Relaxed structures from a DFT study of a free-standing 0.86 nm diameter [10-10] nanowire of Co (P63/mmc); 24 atoms per repeat

They can include metastable forms, forms that only their symmetry keeps from distorting, and reference structures, such as a clean host or a free molecule. Many lattices were held, and may come from another functional.

A wire (24 Co atoms, net moment 41.6 μB), relaxed in PBEsol:
24
Lattice="4.2504 0 0 0 18.7 0 0 -9.35 16.1947" pbc="T F F"
Co 2.83 2.348 5.221
Co 0.724 3.455 5.198
Co 2.842 4.675 5.182
Co 0.724 5.894 5.198
Co 2.83 7.002 5.221
Co 3.544 1.121 7.15
Co 1.405 2.201 7.097
Co 3.533 3.462 7.117
Co 1.412 4.675 7.085
Co 3.533 5.888 7.117
Co 1.405 7.149 7.097
Co 3.544 8.229 7.15
Co 0.706 1.121 9.045
Co 0.706 8.229 9.045
Co 2.846 2.201 9.098
Co 0.717 3.462 9.077
Co 2.838 4.675 9.11
Co 0.717 5.888 9.077
Co 2.846 7.149 9.098
Co 1.421 2.348 10.973
Co 3.527 3.456 10.997
Co 1.408 4.675 11.013
Co 3.527 5.895 10.997
Co 1.421 7.002 10.973
